Relaxed point defects in AlGaN2 (I-42d)

Each is one defect in a periodic cell, named by the atoms that it adds and removes. Nearby atoms may have rearranged, and its site needn't be the most stable one. Unless it was free, the lattice is the bulk crystal's, which may come from another functional.

One interstitial N atom (Al20Ga20N41, charge +3), loosely relaxed in r2SCAN:
81
Lattice="-8.8632 4.4316 0 -4.4316 -8.8632 0 4.4316 0 8.871" pbc="T T T"
N -3.366 -7.169 1.139
N -9.878 -5.569 1.099
N -5.523 -5.516 1.092
N -12.257 -3.889 1.072
N -7.826 -3.306 1.096
N -3.402 -3.339 1.118
N -9.885 -1.066 1.117
N -5.483 -1.107 1.112
N -1.085 -1.149 1.12
N -7.793 1.124 1.119
N -3.37 1.089 1.098
Ga -6.708 -4.374 2.231
Ga -2.218 -4.397 2.226
Al -8.845 -2.207 2.219
Al -4.441 -2.21 2.221
Ga -6.639 -0.011 2.225
Ga -2.237 -0.009 2.219
Al -8.862 2.187 2.223
Al -4.385 2.162 2.228
Al -4.67 -6.359 2.46
Ga -10.808 -4.704 2.475
N -7.754 -5.598 3.332
N -9.967 -3.264 3.331
N -5.55 -3.262 3.329
N -1.106 -3.268 3.326
N -7.762 -1.165 3.33
N -3.322 -1.173 3.327
N -5.536 1.166 3.33
N -1.122 1.174 3.326
N -7.764 3.25 3.348
N -3.311 -5.557 3.364
Ga -0.01 -4.442 4.436
Al -6.651 -2.204 4.437
Al -2.204 -2.211 4.429
Ga -4.431 -0.02 4.424
Al -2.217 -6.646 4.457
Ga -8.826 -4.436 4.483
Ga -4.452 -4.373 4.491
Ga -0.014 0.013 4.451
Al -6.644 2.168 4.466
Al -2.241 2.213 4.469
N -3.28 -7.749 5.53
N -5.6 -5.535 5.545
N -3.249 -3.316 5.547
N -5.598 -1.107 5.548
N -1.165 -1.102 5.533
N -7.723 1.106 5.543
N -3.265 1.084 5.54
N -5.601 3.319 5.542
N -1.167 -5.546 5.551
N -7.69 -3.317 5.557
Al -6.642 -4.426 6.642
Ga -8.872 -2.224 6.634
Ga -4.384 -2.194 6.619
Ga -0.022 -2.214 6.649
Al -6.647 0.031 6.607
Al 2.17 -0.005 6.617
Ga -4.444 2.154 6.596
Ga -4.435 -6.645 6.654
Al -2.21 -4.434 6.657
Al -2.2 -0.004 6.652
N -1.123 -7.826 7.748
N 1.094 -5.458 7.741
N -3.31 3.34 7.725
N -3.327 -5.482 7.758
N -5.533 -3.376 7.759
N -1.116 -3.378 7.762
N 1.103 -1.057 7.753
N -3.32 -1.039 7.76
N -5.544 1.044 7.761
N -1.099 1.048 7.76
Ga -6.376 -1.938 8.612
Al -4.679 4.134 8.618
Ga -2.245 -6.658 8.86
Al -4.408 -4.425 8.865
Al -0.023 -4.407 8.867
Ga 2.143 -2.269 8.851
Ga -2.208 -2.199 8.867
Al -4.375 0.049 8.862
Al -0.003 -0.012 8.866
Ga -2.197 2.183 8.865

One interstitial N atom (Al20Ga20N41, charge -1), loosely relaxed in r2SCAN:
81
Lattice="-8.8632 4.4316 0 -4.4316 -8.8632 0 4.4316 0 8.871" pbc="T T T"
Ga -6.669 -6.707 0.01
Ga -11.049 -2.217 0
Al -8.845 0.008 0
Al -4.448 -0.039 0.001
Al -8.86 4.37 0.044
N -0.888 -1.67 0.582
N -5.512 -5.6 1.112
N -9.911 -5.543 1.112
N -7.813 -3.352 1.111
N -3.445 -3.406 1.105
N -12.183 -3.302 1.091
N -5.473 -1.158 1.108
N -9.885 -1.108 1.105
N -7.732 1.053 1.124
N -3.458 1.109 1.118
N -0.884 -0.601 1.639
Al -4.437 -6.7 2.216
Ga -6.66 -4.478 2.221
Ga -2.209 -4.452 2.203
Ga -11.079 -4.438 2.22
Al -4.443 -2.259 2.215
Al -8.859 -2.236 2.215
Ga -6.617 -0.037 2.226
Al -8.851 2.229 2.174
Al -4.472 2.217 2.237
Ga -2.361 0.137 2.388
N -7.779 -5.615 3.349
N -3.316 -5.624 3.317
N -9.96 -3.278 3.335
N -5.549 -3.313 3.32
N -1.106 -3.277 3.3
N -7.748 -1.2 3.325
N -3.389 -1.195 3.356
N -5.534 1.135 3.356
N -1.119 1.252 3.436
N -7.688 3.23 3.357
Al -2.219 -6.675 4.432
Ga -4.42 -4.462 4.427
Al -6.656 -2.267 4.422
Al -2.217 -2.233 4.401
Ga -8.878 -0.029 4.408
Ga 0.003 -0.025 4.397
Al -6.663 -6.613 4.503
Ga -8.882 -4.453 4.459
Ga -4.457 -0.021 4.484
Al -6.633 2.184 4.463
N -3.256 -7.785 5.547
N -1.171 -5.571 5.542
N -3.25 -3.347 5.529
N -5.612 -1.179 5.528
N -1.183 -1.127 5.508
N -7.716 1.063 5.531
N -5.579 -5.524 5.57
N -7.7 -3.351 5.553
N -3.272 1.094 5.567
N -5.594 3.29 5.579
Ga -4.426 -6.675 6.647
Al -2.226 -4.469 6.643
Ga -0.047 -2.254 6.608
Ga -4.41 -2.233 6.647
Al -6.677 -0.09 6.607
Al -2.207 -0.02 6.643
Ga -0.023 -6.7 6.663
Al -6.62 -4.426 6.667
Al 2.203 -0.045 6.67
Ga -4.43 2.203 6.713
N 1.04 -1.094 7.726
N -5.547 0.908 7.658
N -1.096 1.019 7.749
N -3.255 3.379 7.748
N -1.124 -7.866 7.783
N -3.324 -5.511 7.764
N 1.085 -5.525 7.756
N -5.509 -3.38 7.762
N -1.124 -3.424 7.752
N -3.304 -1.071 7.758
Ga 2.069 -2.417 8.707
Al -4.43 -4.453 8.869
Al -0.044 -4.504 8.865
Ga -2.217 -2.247 8.87
Ga -2.197 2.192 8.869

One interstitial N atom (Al20Ga20N41, charge -3), loosely relaxed in r2SCAN:
81
Lattice="-8.8632 4.4316 0 -4.4316 -8.8632 0 4.4316 0 8.871" pbc="T T T"
Ga -6.642 -2.196 0.001
Al -4.431 -0.013 0.005
Ga -6.585 2.241 0.001
Ga -2.189 -2.283 0.06
Al -8.957 0.099 0.099
N -3.368 -7.748 1.098
N -5.505 -5.613 1.089
N -9.876 -5.485 1.12
N -7.742 -3.364 1.11
N -3.682 -3.348 1.11
N -1.153 -3.326 1.109
N -9.863 -1.371 1.084
N -5.48 -1.098 1.119
N -1.066 -0.842 1.125
N -7.576 1.14 1.119
N -3.437 1.129 1.117
Al -0.123 -2.295 2.128
Al -4.415 -6.661 2.207
Ga -6.599 -4.458 2.211
Ga -11.101 -4.436 2.217
Ga -2.18 -4.376 2.156
Al -8.83 -2.283 2.219
Al -4.476 -2.216 2.239
Ga -6.607 0.016 2.234
Ga -2.236 0.052 2.24
Al -4.446 2.235 2.231
N -7.742 -5.599 3.334
N -3.316 -5.599 3.318
N -9.961 -3.292 3.345
N -7.747 -1.18 3.333
N -3.335 -1.161 3.35
N -7.785 3.245 3.306
N -5.562 -3.282 3.364
N -5.51 1.181 3.375
N -1.095 1.199 3.356
N -1.107 -3.248 3.588
Al -2.21 -6.655 4.415
Al -6.625 -6.636 4.438
Ga -8.862 -4.437 4.436
Ga -4.41 -4.429 4.429
Al -6.656 -2.231 4.439
Ga -0.009 -0.021 4.423
Al -6.671 2.216 4.429
Ga -0.009 -4.443 4.465
Al -2.227 -2.195 4.505
Ga -4.422 0.008 4.475
N -3.258 -7.764 5.529
N -5.586 -5.536 5.542
N -7.698 -3.335 5.549
N -5.602 -1.145 5.523
N -7.697 1.102 5.541
N -3.217 1.122 5.531
N -5.605 3.346 5.515
N -1.18 -5.576 5.556
N -3.304 -3.315 5.576
N -1.175 -1.066 5.592
Ga -4.415 -6.655 6.633
Ga -0.006 -6.655 6.649
Al -6.635 -4.439 6.645
Al -2.231 -4.437 6.627
Al -6.644 -0.009 6.61
Al 2.211 -0.019 6.65
Ga -4.422 2.23 6.608
Ga -4.436 -2.187 6.691
Ga 0.003 -2.224 6.652
Al -2.223 0.026 6.692
N -5.5 1.035 7.505
N -1.117 -7.809 7.727
N 1.104 -5.49 7.744
N -5.527 -3.413 7.73
N -1.145 -3.391 7.717
N -1.069 1.064 7.745
N -3.322 -5.489 7.753
N 1.109 -1.058 7.767
N -3.338 -1.015 7.793
N -3.313 3.398 7.755
Al -0.062 -4.458 8.845
Al 0.001 -8.821 8.863
Ga -2.24 -6.69 8.865
Al -4.407 -4.411 8.869
Ga -6.63 -2.249 8.861

One interstitial N atom (Al20Ga20N41, charge +2, atomic moments summing to 0.7 μB), loosely relaxed in r2SCAN:
81
Lattice="-8.8632 4.4316 0 -4.4316 -8.8632 0 4.4316 0 8.871" pbc="T T T"
N -9.837 -5.597 1.095
N -5.568 -5.479 1.096
N -12.217 -3.927 1.068
N -7.838 -3.291 1.097
N -3.416 -3.35 1.118
N -1.118 -1.193 1.118
N -5.483 -1.109 1.11
N -9.855 -1.026 1.12
N -7.781 1.133 1.117
N -3.364 1.078 1.098
N -3.334 -7.149 1.156
Ga -6.714 -4.371 2.226
Ga -2.218 -4.399 2.226
Al -8.852 -2.191 2.217
Al -4.445 -2.217 2.223
Ga -6.638 -0.008 2.226
Ga -2.229 -0.021 2.214
Al -8.868 2.187 2.221
Al -4.376 2.16 2.226
Al -4.641 -6.387 2.377
Ga -10.836 -4.675 2.393
N -7.757 -5.596 3.337
N -9.973 -3.264 3.318
N -5.557 -3.259 3.336
N -1.106 -3.27 3.336
N -7.76 -1.161 3.335
N -3.325 -1.177 3.327
N -5.53 1.162 3.331
N -1.116 1.179 3.311
N -7.757 3.247 3.339
N -3.327 -5.558 3.359
Al -2.223 -6.646 4.444
Ga -0.01 -4.441 4.441
Al -6.655 -2.206 4.441
Al -2.209 -2.214 4.43
Ga -4.43 -0.022 4.429
Ga -0.005 0.014 4.435
Ga -8.837 -4.431 4.471
Ga -4.455 -4.384 4.483
Al -6.642 2.176 4.457
Al -2.233 2.216 4.458
N -3.274 -7.753 5.53
N -3.257 -3.315 5.549
N -1.163 -1.099 5.525
N -7.716 1.106 5.543
N -3.263 1.09 5.536
N -5.603 3.321 5.539
N -1.169 -5.551 5.55
N -5.604 -5.534 5.55
N -7.697 -3.318 5.56
N -5.6 -1.109 5.551
Ga -4.432 -6.646 6.649
Ga -4.396 -2.196 6.634
Ga -0.022 -2.214 6.643
Al -6.648 0.024 6.617
Al -2.199 -0.001 6.646
Al 2.182 -0.008 6.628
Ga -4.441 2.171 6.604
Ga -0.011 -6.661 6.65
Al -6.649 -4.426 6.655
Al -2.214 -4.434 6.652
N 1.1 -1.063 7.748
N -3.318 3.342 7.733
N -1.12 -7.835 7.767
N -3.328 -5.481 7.751
N 1.092 -5.459 7.751
N -5.541 -3.369 7.773
N -1.121 -3.375 7.753
N -3.317 -1.033 7.757
N -5.544 1.044 7.754
N -1.094 1.043 7.754
Ga -6.41 -1.959 8.691
Al -4.641 4.167 8.707
Ga -2.243 -6.652 8.865
Al -4.409 -4.428 8.867
Al -0.039 -4.412 8.869
Ga 2.144 -2.276 8.857
Ga -2.214 -2.2 8.866
Al 0.001 -0.017 8.864
Al -4.373 0.059 8.862
Ga -2.185 2.191 8.864

One interstitial N atom (Al20Ga20N41, charge -2, atomic moments summing to 0.8 μB), loosely relaxed in r2SCAN:
81
Lattice="-8.8632 4.4316 0 -4.4316 -8.8632 0 4.4316 0 8.871" pbc="T T T"
Al -8.843 -4.41 0.001
Ga -11.074 -2.214 0
Al -4.43 -0.016 0.003
Al -8.898 0.139 0.04
Ga -6.572 2.243 0
N -3.377 -7.753 1.1
N -5.512 -5.595 1.092
N -9.87 -5.495 1.122
N -7.777 -3.329 1.108
N -3.649 -3.349 1.107
N -1.131 -3.32 1.11
N -9.889 -1.228 1.096
N -5.477 -1.104 1.115
N -1.047 -0.983 1.121
N -7.567 1.133 1.12
N -3.414 1.105 1.12
Al -4.425 -6.654 2.207
Ga -11.094 -4.441 2.218
Ga -6.624 -4.443 2.207
Ga -2.231 -4.332 2.217
Al -8.847 -2.229 2.216
Al -4.479 -2.217 2.235
Ga -6.592 0.007 2.24
Ga -2.223 0.001 2.227
Al -8.916 2.099 2.189
Al -4.434 2.223 2.23
N -7.743 -5.596 3.328
N -3.331 -5.593 3.323
N -9.965 -3.27 3.326
N -7.748 -1.169 3.336
N -3.332 -1.178 3.344
N -1.099 1.176 3.331
N -7.769 3.24 3.315
N -5.567 -3.278 3.353
N -5.503 1.174 3.374
N -1.11 -3.265 3.583
Al -2.218 -6.652 4.417
Al -6.625 -6.641 4.426
Ga -8.863 -4.427 4.425
Ga -4.429 -4.425 4.437
Al -6.657 -2.229 4.439
Ga -0.004 -0.023 4.422
Al -6.657 2.212 4.437
Ga -0.006 -4.456 4.486
Al -2.23 -2.199 4.508
Ga -4.415 -0.001 4.468
N -3.258 -7.765 5.529
N -5.592 -5.537 5.543
N -7.7 -3.332 5.549
N -5.6 -1.142 5.523
N -7.7 1.104 5.544
N -3.218 1.12 5.525
N -5.601 3.352 5.514
N -1.186 -5.582 5.567
N -3.307 -3.317 5.578
N -1.173 -1.07 5.582
Ga -4.416 -6.654 6.633
Al -2.237 -4.439 6.636
Ga -0.008 -2.224 6.645
Al -6.647 -0.014 6.604
Ga -4.412 2.239 6.593
Ga -0.011 -6.667 6.659
Al -6.636 -4.432 6.651
Ga -4.437 -2.184 6.691
Al -2.213 0.03 6.68
Al 2.21 -0.02 6.65
N -5.508 1.049 7.509
N 1.096 -5.483 7.745
N -1.148 -3.386 7.724
N -1.066 1.061 7.747
N -1.117 -7.828 7.751
N -3.327 -5.489 7.761
N -5.536 -3.39 7.755
N 1.105 -1.065 7.762
N -3.332 -1.006 7.783
N -3.305 3.388 7.755
Al -0.069 -4.457 8.845
Ga -2.24 -6.687 8.869
Al -8.858 -4.43 8.867
Ga 2.197 -2.326 8.865
Ga -2.216 -2.189 8.867

One interstitial Ga atom (Al20Ga21N40, charge +3), loosely relaxed in r2SCAN:
81
Lattice="-8.8632 4.4316 0 -4.4316 -8.8632 0 4.4316 0 8.871" pbc="T T T"
Al -4.426 -8.856 0.009
Ga -6.676 -6.674 0.003
Al -8.822 -4.454 0.004
Ga -11.062 -2.481 -0.001
Ga -6.642 -2.211 0.008
Ga -2.22 -1.942 0.003
Al -4.461 0.035 0.01
Ga -6.606 2.254 0.008
Ga -2.206 -4.429 0.088
N -3.39 -7.776 1.148
N -5.522 -5.566 1.136
N -9.893 -5.517 1.122
N -7.815 -3.307 1.107
N -3.375 -3.349 1.089
N -9.903 -1.076 1.092
N -5.47 -1.115 1.109
N -1.028 -1.073 1.147
N -7.76 1.143 1.142
N -3.389 1.102 1.121
Al -4.449 -6.654 2.239
Ga -6.677 -4.435 2.242
Al -8.836 -2.227 2.244
Al -4.447 -2.198 2.243
Ga -6.606 0.008 2.249
Al -8.832 2.236 2.237
Al -4.425 2.223 2.229
Ga -11.053 -4.445 2.257
Ga -2.222 0.035 2.254
Ga -2.22 -4.421 2.541
N -7.762 -5.594 3.346
N -5.535 -3.277 3.313
N -9.962 -3.246 3.335
N -7.747 -1.155 3.325
N -3.311 -1.175 3.319
N -5.524 1.176 3.345
N -1.109 1.173 3.346
N -7.745 3.281 3.339
N -3.352 -5.626 3.382
N -1.07 -3.226 3.376
Al -6.648 -6.644 4.442
Ga -8.856 -4.427 4.443
Al -6.64 -2.231 4.418
Ga -4.404 0.01 4.421
Ga 0.012 0.015 4.44
Al -6.631 2.244 4.427
Al -2.207 -6.668 4.469
Ga -4.471 -4.427 4.47
Al -2.211 -2.176 4.467
Ga -8.834 -0.002 4.452
N -3.267 -3.32 5.526
N -5.57 -1.128 5.51
N -1.149 -1.086 5.545
N -7.698 1.143 5.529
N -3.263 -7.747 5.554
N -5.604 -5.55 5.552
N -1.145 -5.532 5.552
N -7.684 -3.311 5.559
N -3.272 1.11 5.559
N -5.595 3.331 5.565
Al -6.627 0.005 6.465
Al -6.643 -4.454 6.638
Al -2.238 -4.434 6.628
Ga -8.886 -2.251 6.63
Ga -4.409 -2.215 6.638
Ga -0.009 -2.196 6.641
Al -2.181 0.021 6.638
Al 2.217 0.028 6.64
Ga -4.39 2.261 6.627
Ga -4.428 -6.644 6.655
N -5.496 -3.422 7.732
N -1.143 -3.357 7.725
N -3.277 -1.062 7.73
N 1.076 -0.998 7.741
N -1.097 -7.81 7.775
N -3.305 -5.488 7.758
N 1.132 -5.442 7.792
N -5.544 1.022 7.795
N -1.115 1.071 7.767
N -3.324 3.391 7.78
Al -0.236 -4.446 8.859
Al -4.183 0.023 8.866

One interstitial Ga atom (Al20Ga21N40, charge +1), loosely relaxed in r2SCAN:
81
Lattice="-8.8632 4.4316 0 -4.4316 -8.8632 0 4.4316 0 8.871" pbc="T T T"
Ga -6.701 -6.688 0.006
Al -8.859 -4.433 0.005
Al -13.18 -4.254 0.027
Ga -6.606 -2.302 0.005
Al -4.552 0.065 0.01
Ga -6.635 2.267 0.002
Ga -2.998 -2.242 0.058
Ga -9.687 2.116 0.103
N -3.262 -7.644 1.123
N -5.547 -5.629 1.122
N -9.91 -5.535 1.125
N -7.813 -3.337 1.122
N -9.86 -1.079 1.104
N -5.527 -1.11 1.126
N -3.414 1.067 1.118
N -7.885 1.16 1.083
N -3.7 -3.491 1.258
N -0.664 -0.857 1.337
Al -4.401 -6.638 2.227
Ga -6.665 -4.466 2.229
Ga -11.05 -4.399 2.242
Ga -2.217 -4.416 2.206
Al -8.854 -2.221 2.234
Ga -2.174 0.009 2.222
Al -4.436 2.207 2.234
Al -4.563 -2.235 2.315
Ga -6.673 0 2.256
Al 0.124 -2.154 2.422
N -7.775 -5.611 3.343
N -3.305 -5.592 3.341
N -1.085 -3.256 3.325
N -7.762 -1.165 3.342
N -3.324 -1.198 3.271
N -5.55 1.158 3.335
N -1.066 1.182 3.329
N -5.619 -3.302 3.389
N -9.949 -3.249 3.352
N -7.633 3.306 3.445
Al -6.604 -6.639 4.397
Al -2.209 -6.644 4.448
Ga -8.864 -4.424 4.45
Ga -4.435 -4.444 4.435
Al -2.23 -2.228 4.401
Ga -4.412 -0.03 4.407
Ga 0.001 -4.445 4.456
Al -6.68 -2.232 4.467
Ga 0.025 0.03 4.452
Al -6.591 2.21 4.502
N -3.184 1.07 5.441
N -5.606 -5.536 5.55
N -3.249 -3.347 5.515
N -5.572 -1.146 5.513
N -1.18 -1.114 5.472
N -3.255 -7.74 5.574
N -1.16 -5.543 5.555
N -7.717 -3.324 5.577
N -7.67 1.094 5.567
N -5.568 3.322 5.596
Ga -4.291 2.208 6.494
Al -2.234 -4.46 6.642
Ga -4.402 -2.253 6.615
Ga -0.082 -2.251 6.56
Al -6.578 -0.021 6.64
Al -2.199 -0.024 6.612
Ga -4.446 -6.639 6.652
Ga -0.003 -6.64 6.659
Al -6.636 -4.417 6.651
Al 2.203 -0.011 6.686
N -5.165 0.841 7.538
N -1.094 -3.442 7.745
N -3.202 -1.172 7.72
N 0.864 -0.959 7.671
N -1.112 -7.813 7.786
N -3.338 -5.491 7.769
N 1.141 -5.464 7.766
N -5.519 -3.382 7.755
N -1.181 1.091 7.751
N -3.351 3.4 7.779
Al -4.276 -0.185 8.819
Al -0.094 -4.566 8.867
Ga -6.574 -2.17 8.857

One interstitial Ga atom (Al20Ga21N40, charge +2, atomic moments summing to 0.8 μB), loosely relaxed in r2SCAN:
81
Lattice="-8.8632 4.4316 0 -4.4316 -8.8632 0 4.4316 0 8.871" pbc="T T T"
Ga -6.66 -6.668 0.005
Al -4.471 0.046 0.003
Al 0.005 0.002 0.02
Ga -6.622 2.25 0.01
Ga -2.206 -4.432 0.354
N -3.579 -3.144 0.912
N -9.705 -1.288 0.902
N -3.369 -7.775 1.136
N -5.489 -5.557 1.118
N -9.892 -5.524 1.115
N -7.764 -3.358 1.097
N -5.521 -1.065 1.103
N -1.05 -1.08 1.14
N -7.792 1.137 1.126
N -3.391 1.11 1.117
Al -4.422 -6.645 2.225
Ga -6.645 -4.451 2.239
Ga -11.048 -4.446 2.248
Al -8.797 -2.263 2.22
Al -4.489 -2.161 2.223
Al 0.007 -2.206 2.231
Ga -6.643 0.026 2.246
Ga -2.229 0.03 2.246
Al -4.429 2.222 2.23
Ga -2.22 -4.404 2.62
N -7.758 -5.597 3.343
N -9.947 -3.256 3.333
N -5.543 -3.265 3.325
N -7.751 -1.16 3.334
N -3.331 -1.164 3.325
N -5.537 1.182 3.344
N -1.105 1.178 3.327
N -7.743 3.271 3.33
N -3.357 -5.636 3.432
N -1.051 -3.208 3.444
Al -6.643 -2.22 4.437
Ga -4.43 0.012 4.434
Ga 0.022 0.021 4.423
Al -6.636 2.237 4.441
Al -2.22 2.21 4.434
Al -2.184 -6.677 4.475
Ga -8.85 -4.432 4.451
Ga -4.488 -4.422 4.478
Al -2.223 -2.158 4.479
Ga -8.81 -0.007 4.487
N -3.255 -7.749 5.545
N -5.614 -5.565 5.544
N -3.275 -3.323 5.514
N -5.589 -1.115 5.542
N -1.143 -1.062 5.528
N -1.131 -5.543 5.566
N -7.683 -3.313 5.57
N -7.677 1.136 5.565
N -3.283 1.115 5.557
N -5.593 3.327 5.572
Ga -4.424 -6.647 6.647
Al -6.649 -4.475 6.636
Al -2.245 -4.437 6.611
Ga -4.411 -2.221 6.639
Ga -0.011 -2.18 6.635
Al -6.628 0.007 6.571
Al -2.174 0.032 6.622
Al 2.224 0.038 6.639
Ga -8.858 -2.235 6.668
Ga -4.416 2.237 6.657
N -3.297 -5.501 7.746
N -5.484 -3.467 7.699
N -1.169 -3.351 7.675
N -3.247 -1.063 7.682
N 1.066 -0.958 7.715
N -1.088 -7.81 7.781
N 1.164 -5.43 7.849
N -1.121 1.085 7.759
N -3.335 3.384 7.782
N -5.572 1.006 7.851
Al -0.224 -4.4 8.825
Ga -6.583 -2.475 8.847
Al -4.192 -0.02 8.833
Al -4.379 -4.466 8.865
Ga -2.21 -2.21 8.861
Ga 2.17 -1.957 8.851

One interstitial Al atom (Al21Ga20N40, charge +3), loosely relaxed in r2SCAN:
81
Lattice="-8.8632 4.4316 0 -4.4316 -8.8632 0 4.4316 0 8.871" pbc="T T T"
Al -4.425 -8.856 0.011
Ga -6.676 -6.669 0.004
Al -8.829 -4.452 0.003
Ga -11.066 -2.464 0.005
Ga -6.642 -2.212 0.005
Ga -2.216 -1.956 0.005
Al -8.622 0.024 0
Al -4.455 0.034 0.008
Ga -6.606 2.251 0.008
Al -2.207 -4.425 0.068
N -3.392 -7.773 1.149
N -5.524 -5.562 1.139
N -9.895 -5.518 1.122
N -3.336 -3.384 1.065
N -7.824 -3.301 1.102
N -5.462 -1.123 1.103
N -1.027 -1.076 1.146
N -9.946 -1.04 1.068
N -7.757 1.14 1.143
N -3.387 1.104 1.121
Al -4.45 -6.652 2.245
Ga -6.684 -4.43 2.241
Al -8.851 -2.216 2.231
Al -4.434 -2.213 2.228
Ga -6.599 0.002 2.244
Al -8.831 2.234 2.239
Al -4.425 2.224 2.229
Ga -11.055 -4.444 2.256
Ga -2.219 0.034 2.252
Ga -2.215 -4.425 2.515
N -7.765 -5.59 3.348
N -5.531 -3.279 3.306
N -9.966 -3.24 3.333
N -7.751 -1.156 3.315
N -3.307 -1.182 3.313
N -5.523 1.173 3.342
N -1.112 1.172 3.349
N -7.744 3.281 3.34
N -3.347 -5.621 3.382
N -1.072 -3.231 3.373
Ga -8.858 -4.423 4.446
Al -6.64 -2.231 4.408
Ga -8.834 -0.002 4.448
Ga -4.402 0.004 4.415
Ga 0.012 0.015 4.443
Al -6.63 2.242 4.427
Al -2.22 2.22 4.446
Al -2.206 -6.662 4.472
Ga -4.469 -4.428 4.47
Al -2.209 -2.182 4.466
N -3.267 -3.321 5.53
N -5.572 -1.13 5.506
N -1.15 -1.089 5.547
N -7.696 1.14 5.53
N -3.261 -7.747 5.556
N -5.606 -5.548 5.553
N -1.14 -5.528 5.558
N -7.683 -3.305 5.561
N -3.277 1.106 5.562
N -5.596 3.328 5.569
Al -6.626 0.003 6.464
Al -6.648 -4.455 6.64
Al -2.237 -4.433 6.632
Ga -8.872 -2.233 6.642
Ga -4.413 -2.217 6.639
Ga -0.005 -2.195 6.643
Al -2.183 0.018 6.64
Al 2.223 0.032 6.644
Ga -4.403 2.247 6.637
Ga -4.429 -6.643 6.655
N -5.506 -3.418 7.737
N -1.138 -3.359 7.73
N -3.283 -1.061 7.734
N 1.085 -1.001 7.745
N -1.09 -7.801 7.778
N -3.309 -5.485 7.759
N 1.162 -5.417 7.826
N -5.572 0.997 7.828
N -1.113 1.069 7.767
N -3.329 3.384 7.781
Al -0.228 -4.445 8.866

One interstitial Al atom (Al21Ga20N40, charge +2, atomic moments summing to 0.6 μB), loosely relaxed in r2SCAN:
81
Lattice="-8.8632 4.4316 0 -4.4316 -8.8632 0 4.4316 0 8.871" pbc="T T T"
Al -4.425 -8.855 0.009
Ga -6.674 -6.672 0.002
Al -8.828 -4.452 0.002
Ga -11.064 -2.461 0.003
Ga -6.642 -2.211 0.008
Ga -2.221 -1.958 0.006
Al -8.618 0.025 0.001
Al -4.456 0.033 0.008
Ga -6.608 2.254 0.007
Al -2.21 -4.425 0.08
N -3.394 -7.779 1.15
N -5.525 -5.565 1.138
N -9.891 -5.519 1.122
N -3.352 -3.384 1.067
N -7.825 -3.304 1.104
N -5.46 -1.12 1.106
N -1.023 -1.071 1.146
N -9.93 -1.037 1.068
N -7.756 1.145 1.145
N -3.39 1.104 1.121
Al -4.448 -6.652 2.242
Ga -6.682 -4.431 2.24
Al -8.851 -2.211 2.227
Al -4.433 -2.214 2.228
Ga -6.602 0.002 2.244
Ga -2.219 0.031 2.25
Al -8.835 2.235 2.239
Al -4.425 2.223 2.229
Ga -11.056 -4.443 2.253
Ga -2.216 -4.424 2.519
N -7.764 -5.594 3.346
N -5.533 -3.277 3.309
N -9.964 -3.239 3.331
N -7.751 -1.157 3.317
N -3.308 -1.182 3.315
N -5.523 1.176 3.343
N -1.111 1.173 3.347
N -7.741 3.278 3.341
N -3.352 -5.628 3.389
N -1.069 -3.223 3.383
Ga -8.858 -4.423 4.444
Al -6.643 -2.23 4.411
Ga -4.403 0.004 4.417
Ga 0.012 0.014 4.44
Al -6.63 2.241 4.428
Al -2.219 2.219 4.443
Al -2.206 -6.664 4.47
Ga -4.468 -4.428 4.469
Al -2.21 -2.181 4.468
Ga -8.835 -0.002 4.451
N -3.267 -3.32 5.53
N -5.573 -1.13 5.505
N -1.151 -1.086 5.547
N -7.692 1.142 5.53
N -3.258 -7.749 5.554
N -5.609 -5.55 5.552
N -1.146 -5.531 5.556
N -7.682 -3.308 5.557
N -3.272 1.107 5.558
N -5.595 3.327 5.567
Al -6.628 0.002 6.469
Al -6.649 -4.454 6.639
Al -2.239 -4.434 6.63
Ga -8.868 -2.228 6.644
Ga -4.414 -2.215 6.642
Ga -0.004 -2.197 6.645
Al -2.183 0.02 6.639
Al 2.224 0.03 6.641
Ga -4.406 2.241 6.643
Ga -4.428 -6.644 6.652
N -5.502 -3.426 7.732
N -1.144 -3.362 7.728
N -3.277 -1.058 7.733
N 1.082 -0.991 7.74
N -1.091 -7.806 7.774
N -3.309 -5.487 7.758
N 1.157 -5.41 7.822
N -5.567 0.989 7.827
N -1.112 1.069 7.767
N -3.328 3.388 7.779
Al -0.23 -4.445 8.866
